Relaxed structures from a DFT study of BuNH2 adsorbed on bare Ru(0001)

They can include metastable forms and reference structures, such as a clean host or a free molecule. Learned potentials proposed many of the starting structures, and made any amorphous part.

A slab (C4H11NRu64), relaxed in r2SCAN+rVV10 with the first 32 atoms held:
80
Lattice="10.788 0 0 -5.394 9.3427 0 0 0 27" pbc="T T F"
Ru 0 1.557 5
Ru 2.697 1.557 5
Ru 5.394 1.557 5
Ru 8.091 1.557 5
Ru -1.349 3.893 5
Ru 1.349 3.893 5
Ru 4.045 3.893 5
Ru 6.743 3.893 5
Ru -2.697 6.229 5
Ru 0 6.229 5
Ru 2.697 6.229 5
Ru 5.394 6.229 5
Ru -4.045 8.564 5
Ru -1.349 8.564 5
Ru 1.349 8.564 5
Ru 4.045 8.564 5
Ru 1.349 0.779 7.126
Ru 4.045 0.779 7.126
Ru 6.743 0.779 7.126
Ru 9.44 0.779 7.126
Ru 0 3.114 7.126
Ru 2.697 3.114 7.126
Ru 5.394 3.114 7.126
Ru 8.091 3.114 7.126
Ru -1.349 5.45 7.126
Ru 1.349 5.45 7.126
Ru 4.045 5.45 7.126
Ru 6.743 5.45 7.126
Ru -2.697 7.786 7.126
Ru 0 7.786 7.126
Ru 2.697 7.786 7.126
Ru 5.394 7.786 7.126
Ru 2.704 1.554 9.249
Ru 8.098 1.55 9.25
Ru -1.338 3.889 9.248
Ru 1.36 3.886 9.24
Ru 4.054 3.886 9.247
Ru 6.75 3.888 9.243
Ru 0.009 6.225 9.248
Ru 2.704 6.226 9.245
Ru 5.403 6.224 9.247
Ru -4.036 8.561 9.249
Ru -1.34 8.558 9.243
Ru 1.357 8.559 9.246
Ru 4.057 8.558 9.237
Ru 0.012 1.552 9.25
Ru 5.405 1.553 9.251
Ru -2.688 6.226 9.251
Ru 4.071 0.782 11.297
Ru 6.758 0.776 11.296
Ru 9.414 0.775 11.285
Ru -0.009 3.137 11.287
Ru 2.711 3.14 11.29
Ru 5.401 3.118 11.294
Ru 8.099 3.108 11.296
Ru -1.342 5.446 11.298
Ru 1.353 5.438 11.298
Ru 4.048 5.448 11.299
Ru 6.744 5.451 11.296
Ru -2.689 7.752 11.294
Ru 0.01 7.777 11.299
Ru 2.711 7.79 11.299
Ru 5.386 7.756 11.287
Ru 1.352 0.78 11.36
H 4.064 0.771 13.455
N 1.207 0.779 13.562
H 0.324 1.265 13.705
H -2.518 7.984 13.838
H -4.355 9.153 13.828
H -0.004 7.982 13.908
H 2.392 2.407 14.117
C 3.541 0.609 14.426
C 2.237 1.374 14.447
C -1.971 8.457 14.675
C -0.615 7.785 14.8
H -0.707 6.703 14.897
H 4.214 1.065 15.16
H 1.847 1.4 15.472
H -2.574 8.273 15.574
H -0.06 8.169 15.66

A slab (C4H11NRu64), relaxed in r2SCAN+rVV10 with the first 32 atoms held:
80
Lattice="10.788 0 0 -5.394 9.3427 0 0 0 27" pbc="T T F"
Ru 0 1.557 5
Ru 2.697 1.557 5
Ru 5.394 1.557 5
Ru 8.091 1.557 5
Ru -1.349 3.893 5
Ru 1.349 3.893 5
Ru 4.045 3.893 5
Ru 6.743 3.893 5
Ru -2.697 6.229 5
Ru 0 6.229 5
Ru 2.697 6.229 5
Ru 5.394 6.229 5
Ru -4.045 8.564 5
Ru -1.349 8.564 5
Ru 1.349 8.564 5
Ru 4.045 8.564 5
Ru 1.349 0.779 7.126
Ru 4.045 0.779 7.126
Ru 6.743 0.779 7.126
Ru 9.44 0.779 7.126
Ru 0 3.114 7.126
Ru 2.697 3.114 7.126
Ru 5.394 3.114 7.126
Ru 8.091 3.114 7.126
Ru -1.349 5.45 7.126
Ru 1.349 5.45 7.126
Ru 4.045 5.45 7.126
Ru 6.743 5.45 7.126
Ru -2.697 7.786 7.126
Ru 0 7.786 7.126
Ru 2.697 7.786 7.126
Ru 5.394 7.786 7.126
Ru 0.012 1.554 9.249
Ru 2.704 1.553 9.249
Ru 5.403 1.55 9.249
Ru -1.338 3.887 9.245
Ru 1.357 3.885 9.242
Ru 4.054 3.887 9.249
Ru 6.754 3.887 9.244
Ru -2.688 6.225 9.246
Ru 0.01 6.225 9.247
Ru 2.705 6.226 9.247
Ru -4.037 8.56 9.246
Ru -1.341 8.56 9.24
Ru 1.36 8.558 9.246
Ru 4.054 8.558 9.242
Ru 8.096 1.554 9.251
Ru 5.402 6.226 9.252
Ru 4.074 0.777 11.288
Ru 6.733 0.772 11.3
Ru 9.426 0.781 11.293
Ru 0.001 3.144 11.287
Ru 2.715 3.132 11.292
Ru 5.397 3.109 11.297
Ru 8.094 3.122 11.291
Ru -1.342 5.447 11.299
Ru 1.352 5.44 11.299
Ru 4.045 5.447 11.299
Ru 6.75 5.449 11.296
Ru -2.677 7.76 11.287
Ru -0.002 7.788 11.3
Ru 2.702 7.775 11.297
Ru 5.393 7.751 11.291
Ru 1.346 0.771 11.358
H 9.525 0.963 13.404
N 1.369 0.703 13.569
H 2.309 0.362 13.758
H 5.678 8.266 13.78
H 1.342 1.667 13.896
H 7.085 0.798 14.062
H 3.226 8.153 14.207
C -5.017 9.227 14.308
C 9.822 0.568 14.405
C 3.323 8.996 14.906
C 7.384 0.374 15.029
H 9.896 1.47 15.025
H -4.64 9.005 15.314
H 1.197 9.038 15.346
H 7.44 1.2 15.743
H 3.613 8.565 15.871

A slab (C4H11NRu64), relaxed in rev-vdW-DF2 with the first 32 atoms held:
80
Lattice="10.8452 0 0 -5.4226 9.3922 0 0 0 27.1431" pbc="T T F"
Ru 0 1.565 5.026
Ru 2.711 1.565 5.026
Ru 5.423 1.565 5.026
Ru 8.134 1.565 5.026
Ru -1.356 3.914 5.026
Ru 1.356 3.914 5.026
Ru 4.066 3.914 5.026
Ru 6.779 3.914 5.026
Ru -2.711 6.262 5.026
Ru 0 6.262 5.026
Ru 2.711 6.262 5.026
Ru 5.423 6.262 5.026
Ru -4.066 8.609 5.026
Ru -1.356 8.609 5.026
Ru 1.356 8.609 5.026
Ru 4.066 8.609 5.026
Ru 1.356 0.783 7.164
Ru 4.066 0.783 7.164
Ru 6.779 0.783 7.164
Ru 9.49 0.783 7.164
Ru 0 3.131 7.164
Ru 2.711 3.131 7.164
Ru 5.423 3.131 7.164
Ru 8.134 3.131 7.164
Ru -1.356 5.479 7.164
Ru 1.356 5.479 7.164
Ru 4.066 5.479 7.164
Ru 6.779 5.479 7.164
Ru -2.711 7.827 7.164
Ru 0 7.827 7.164
Ru 2.711 7.827 7.164
Ru 5.423 7.827 7.164
Ru 0.01 1.561 9.299
Ru 2.717 1.563 9.297
Ru 5.431 1.562 9.298
Ru 8.14 1.56 9.297
Ru -1.347 3.91 9.296
Ru 1.365 3.907 9.288
Ru 4.073 3.908 9.295
Ru 6.784 3.909 9.291
Ru -2.704 6.261 9.298
Ru 0.008 6.259 9.295
Ru 2.717 6.259 9.293
Ru 5.43 6.259 9.295
Ru -4.059 8.607 9.297
Ru -1.35 8.605 9.291
Ru 1.363 8.605 9.294
Ru 4.076 8.605 9.285
Ru 9.463 0.779 11.347
Ru -0.01 3.154 11.35
Ru 5.413 7.801 11.35
Ru 1.359 0.784 11.422
Ru 4.091 0.784 11.358
Ru 6.789 0.779 11.357
Ru 5.427 3.135 11.356
Ru 8.14 3.126 11.357
Ru 2.723 3.156 11.352
Ru -1.35 5.478 11.359
Ru 1.358 5.469 11.359
Ru 4.068 5.478 11.359
Ru 6.779 5.48 11.357
Ru -2.703 7.796 11.355
Ru 0.007 7.821 11.358
Ru 2.722 7.832 11.361
N 1.202 0.793 13.629
H 4.055 0.763 13.55
H 0.302 1.271 13.764
H -4.378 9.206 13.895
H -2.539 8.034 14.026
H -0.031 8.007 14.114
H 2.382 2.442 14.169
C 3.533 0.644 14.538
C 2.223 1.409 14.521
C -2.003 8.55 14.854
C -0.642 7.885 15.028
H -0.738 6.806 15.215
H 4.209 1.142 15.255
H 1.813 1.459 15.547
H -2.62 8.403 15.76
H -0.08 8.336 15.861

A slab (C4H11NRu64), relaxed in vdW-DF2 with the first 32 atoms held:
80
Lattice="11.1785 0 0 -5.5893 9.6809 0 0 0 27.9774" pbc="T T F"
Ru 0 1.613 5.181
Ru 2.795 1.613 5.181
Ru 5.589 1.613 5.181
Ru 8.384 1.613 5.181
Ru -1.398 4.034 5.181
Ru 1.398 4.034 5.181
Ru 4.191 4.034 5.181
Ru 6.987 4.034 5.181
Ru -2.795 6.455 5.181
Ru 0 6.455 5.181
Ru 2.795 6.455 5.181
Ru 5.589 6.455 5.181
Ru -4.191 8.874 5.181
Ru -1.398 8.874 5.181
Ru 1.398 8.874 5.181
Ru 4.191 8.874 5.181
Ru 1.398 0.807 7.384
Ru 4.191 0.807 7.384
Ru 6.987 0.807 7.384
Ru 9.782 0.807 7.384
Ru 0 3.227 7.384
Ru 2.795 3.227 7.384
Ru 5.589 3.227 7.384
Ru 8.384 3.227 7.384
Ru -1.398 5.647 7.384
Ru 1.398 5.647 7.384
Ru 4.191 5.647 7.384
Ru 6.987 5.647 7.384
Ru -2.795 8.068 7.384
Ru 0 8.068 7.384
Ru 2.795 8.068 7.384
Ru 5.589 8.068 7.384
Ru 0.013 1.608 9.59
Ru 2.798 1.611 9.585
Ru 5.596 1.61 9.582
Ru 8.39 1.609 9.581
Ru -1.389 4.03 9.581
Ru 1.405 4.027 9.572
Ru 4.198 4.029 9.581
Ru 6.992 4.029 9.575
Ru -2.788 6.453 9.582
Ru 0.007 6.452 9.579
Ru 2.799 6.452 9.578
Ru 5.596 6.451 9.58
Ru -4.185 8.876 9.586
Ru -1.392 8.87 9.574
Ru 1.404 8.87 9.578
Ru 4.201 8.871 9.57
Ru 4.222 0.807 11.698
Ru 6.995 0.801 11.704
Ru 9.75 0.805 11.693
Ru 5.593 3.229 11.702
Ru 8.39 3.221 11.703
Ru -0.012 3.253 11.697
Ru 2.808 3.255 11.697
Ru -1.391 5.649 11.706
Ru 1.399 5.637 11.706
Ru 4.192 5.647 11.705
Ru 6.988 5.65 11.703
Ru -2.783 8.034 11.697
Ru 5.579 8.037 11.695
Ru 0.002 8.064 11.703
Ru 2.806 8.073 11.707
Ru 1.405 0.808 11.791
N 1.227 0.78 14.105
H 4.063 0.795 14.16
H 0.312 1.213 14.23
H -4.484 9.48 14.359
H 2.333 2.464 14.722
H -2.637 8.334 14.79
H -0.122 8.363 14.812
C 3.552 0.716 15.134
C 2.2 1.433 15.06
C -2.1 8.915 15.553
C -0.701 8.298 15.739
H 4.18 1.273 15.839
H -0.768 7.244 16.014
H 1.744 1.46 16.057
H -2.675 8.821 16.483
H -0.142 8.822 16.519
